Relaxed structures: Pm-3m SmRh(110) on Fm-3m TiN(100)

6 cells of SmRh(110) on 11 of TiN(100), with [001] along [01-3]; the film is strained by +1.2% and −4.6% in the plane and +1.7% along its normal. The learned potential PET-MAD placed the film on the substrate, for up to three pairs of terminations. DFT then relaxed up to 6 Å on each side of the interface, with the rest of the substrate held and the rest of the film rigid, and the same atoms of each slab alone.

The interface (66 N, 30 Rh, 30 Sm and 66 Ti atoms), relaxed in r2SCAN+rVV10:
192
Lattice="2.9929 5.9858 0 -11.9716 8.9787 0 0 0 35.84" pbc="T T F"
N 0.001 0 6.538
N -2.991 2.993 6.538
N 0.001 2.993 6.538
N -5.984 5.985 6.538
N -2.991 5.985 6.538
N 0.001 5.985 6.538
N -8.977 8.978 6.538
N -5.984 8.978 6.538
N -2.991 8.978 6.538
N -8.977 11.971 6.538
N -5.984 11.971 6.538
Ti -1.496 1.494 6.721
Ti -4.489 4.487 6.721
Ti -1.496 4.487 6.721
Ti 1.497 4.487 6.721
Ti -7.482 7.48 6.721
Ti -4.489 7.48 6.721
Ti -1.496 7.48 6.721
Ti -10.475 10.473 6.721
Ti -7.482 10.473 6.721
Ti -4.489 10.473 6.721
Ti -7.482 13.466 6.721
N -1.497 1.495 8.701
Ti -2.995 2.991 8.722
Ti -0.002 2.991 8.722
N -4.49 4.488 8.701
N -1.497 4.488 8.701
N 1.496 4.488 8.701
Ti -5.988 5.984 8.722
Ti -2.995 5.984 8.722
Ti -0.002 5.984 8.722
Ti 2.991 5.984 8.722
N -7.482 7.481 8.701
N -4.49 7.481 8.701
N -1.497 7.48 8.701
Ti -8.981 8.977 8.722
Ti -5.988 8.977 8.722
Ti -2.995 8.977 8.722
N -10.475 10.473 8.701
N -7.482 10.473 8.701
N -4.49 10.473 8.701
Ti -8.981 11.97 8.722
Ti -5.988 11.969 8.722
N -7.482 13.466 8.701
Ti -1.499 1.496 10.802
N -2.993 2.992 10.831
N 0 2.992 10.831
Ti -4.492 4.489 10.802
Ti -1.499 4.489 10.802
Ti 1.494 4.489 10.802
N -5.986 5.984 10.831
N -2.993 5.984 10.831
N 0 5.984 10.831
N 2.992 5.984 10.831
Ti -7.485 7.482 10.802
Ti -4.492 7.482 10.802
Ti -1.499 7.482 10.802
N -8.979 8.977 10.831
N -5.986 8.977 10.831
N -2.993 8.977 10.831
Ti -10.478 10.475 10.802
Ti -7.485 10.475 10.802
Ti -4.492 10.475 10.802
N -8.979 11.97 10.831
N -5.986 11.97 10.831
Ti -7.485 13.468 10.802
N -1.492 1.499 12.911
Ti -2.988 2.997 12.941
N -4.49 4.487 12.899
N -1.492 4.491 12.914
N 1.498 4.489 12.916
Ti -5.985 5.984 12.936
Ti -2.998 5.987 12.936
N -7.49 7.479 12.915
N -4.493 7.484 12.899
N -1.494 7.484 12.907
Ti -5.995 8.974 12.941
Ti -2.995 8.978 12.93
N -10.477 10.475 12.902
N -7.49 10.472 12.911
N -4.496 10.472 12.907
N -7.488 13.468 12.916
Ti 0.013 2.986 12.951
Ti 0.008 5.99 12.951
Ti 2.99 5.978 12.953
Ti -8.995 8.984 12.951
Ti -8.98 11.978 12.953
Ti -5.998 11.966 12.951
Ti -1.492 1.502 15.04
N -2.99 3.002 15.045
Ti -4.48 4.503 15.011
Ti -1.494 4.498 15.009
Ti 1.507 4.512 15.043
N -5.992 5.977 15.042
N -2.99 5.993 15.042
N 0.006 5.994 15.046
Ti -7.489 7.473 15.009
Ti -4.502 7.467 15.011
Ti -1.49 7.484 14.992
N -5.992 8.968 15.044
N -2.995 8.978 15.028
Ti -10.477 10.474 15.005
Ti -7.49 10.468 15.041
Ti -4.5 10.472 14.992
N -5.996 11.961 15.047
Ti -7.497 13.443 15.043
N 0.005 3.003 15.056
N -11.968 8.98 15.09
N -8.988 8.967 15.056
N -8.986 11.969 15.09
Ti -0.011 6.039 17.043
Ti -2.995 8.978 17.047
Ti -5.979 11.916 17.043
Ti -3.011 3.041 17.071
Ti 0.051 2.978 17.06
N -1.492 4.519 17.119
Ti -5.978 5.97 17.064
Ti -3.004 6 17.064
N -7.491 7.451 17.119
N -1.498 7.485 17.093
Ti -5.971 8.929 17.071
Ti -9.034 8.992 17.06
N -10.477 10.475 17.073
N -4.491 10.47 17.093
N -1.489 1.548 17.221
N -4.507 4.491 17.179
N 1.475 4.522 17.227
N -4.475 7.479 17.179
Ti -11.943 9 17.185
N -7.494 10.423 17.222
Ti -9.013 11.949 17.186
N -7.465 13.434 17.226
Rh -1.416 7.567 19.141
Rh -4.571 10.389 19.142
Rh -1.698 4.738 19.161
Rh -7.28 7.231 19.16
Sm -4.724 4.335 19.709
Sm -4.259 7.636 19.709
Sm -1.508 2.082 19.768
Sm 1.041 4.822 19.752
Sm -7.47 9.889 19.767
Sm -7.025 13.143 19.752
Rh -11.31 9.432 19.868
Rh -9.608 11.547 19.899
Sm -1.545 6.435 21.972
Sm -4.446 11.527 21.973
Rh -2.996 8.981 22.199
Rh -0.117 3.913 22.282
Rh -8.867 8.066 22.284
Sm -10.481 10.477 22.311
Sm -3.025 3.466 22.421
Rh -4.493 5.988 22.352
Rh 1.436 6.908 22.359
Sm -5.96 8.511 22.421
Rh -7.431 11.055 22.357
Sm -8.98 13.473 22.376
Sm -0.752 2.497 24.76
Sm -5.241 4.492 24.76
Rh -2.248 4.991 24.76
Sm 0.745 5.49 24.76
Rh -6.738 6.987 24.76
Sm -3.745 7.485 24.76
Rh -0.752 7.984 24.76
Rh -11.227 8.982 24.76
Sm -8.234 9.481 24.76
Rh -5.241 9.979 24.76
Rh -9.73 11.975 24.76
Sm -6.738 12.474 24.76
Sm -2.996 3.498 27.148
Sm -1.499 6.49 27.148
Sm -5.989 8.486 27.148
Sm -10.478 10.481 27.148
Sm -4.492 11.479 27.148
Sm -8.981 13.474 27.148
Rh -0.005 3.994 27.232
Rh -4.494 5.989 27.232
Rh 1.492 6.987 27.232
Rh -8.983 7.984 27.232
Rh -2.998 8.982 27.232
Rh -7.487 10.977 27.232
Rh -2.247 4.993 29.364
Rh -6.736 6.988 29.364
Rh -0.75 7.986 29.364
Rh -11.226 8.983 29.364
Rh -5.24 9.981 29.364
Rh -9.729 11.976 29.364
Sm -0.755 2.5 29.588
Sm -5.244 4.495 29.588
Sm 0.742 5.493 29.588
Sm -3.748 7.488 29.588
Sm -8.237 9.484 29.588
Sm -6.741 12.476 29.588

The strained slab of Pm-3m SmRh(110) alone (30 Rh and 30 Sm atoms), relaxed in r2SCAN+rVV10:
60
Lattice="2.9929 5.9858 0 -11.9716 8.9787 0 0 0 23.04" pbc="T T F"
Sm -0.75 2.499 6.483
Sm -5.239 4.494 6.483
Sm 0.746 5.492 6.483
Sm -3.743 7.487 6.483
Sm -8.232 9.482 6.483
Sm -6.736 12.475 6.483
Rh -2.246 4.992 6.751
Rh -6.735 6.988 6.751
Rh -0.749 7.985 6.751
Rh -11.225 8.983 6.751
Rh -5.239 9.981 6.751
Rh -9.728 11.976 6.751
Rh -0.002 3.995 8.913
Rh -4.491 5.99 8.913
Rh 1.495 6.988 8.913
Rh -8.981 7.985 8.913
Rh -2.995 8.983 8.913
Rh -7.484 10.978 8.913
Sm -2.995 3.496 9.032
Sm -1.498 6.489 9.032
Sm -5.988 8.484 9.032
Sm -10.477 10.479 9.032
Sm -4.491 11.477 9.032
Sm -8.981 13.472 9.032
Sm -0.75 2.498 11.52
Sm -5.24 4.494 11.52
Rh -2.247 4.992 11.52
Sm 0.746 5.491 11.52
Rh -6.736 6.988 11.52
Sm -3.743 7.486 11.52
Rh -0.75 7.985 11.52
Rh -11.225 8.983 11.52
Sm -8.232 9.482 11.52
Rh -5.24 9.98 11.52
Rh -9.729 11.976 11.52
Sm -6.736 12.475 11.52
Sm -2.994 3.498 13.907
Sm -1.498 6.491 13.907
Sm -5.987 8.487 13.907
Sm -10.476 10.482 13.907
Sm -4.491 11.479 13.907
Sm -8.98 13.475 13.907
Rh -0.003 3.995 13.991
Rh -4.493 5.99 13.991
Rh 1.493 6.987 13.991
Rh -8.982 7.985 13.991
Rh -2.996 8.983 13.991
Rh -7.486 10.978 13.991
Rh -2.245 4.994 16.124
Rh -6.735 6.989 16.124
Rh -0.749 7.987 16.124
Rh -11.224 8.984 16.124
Rh -5.238 9.982 16.124
Rh -9.728 11.977 16.124
Sm -0.753 2.501 16.348
Sm -5.243 4.496 16.348
Sm 0.743 5.494 16.348
Sm -3.746 7.489 16.348
Sm -8.235 9.485 16.348
Sm -6.739 12.477 16.348
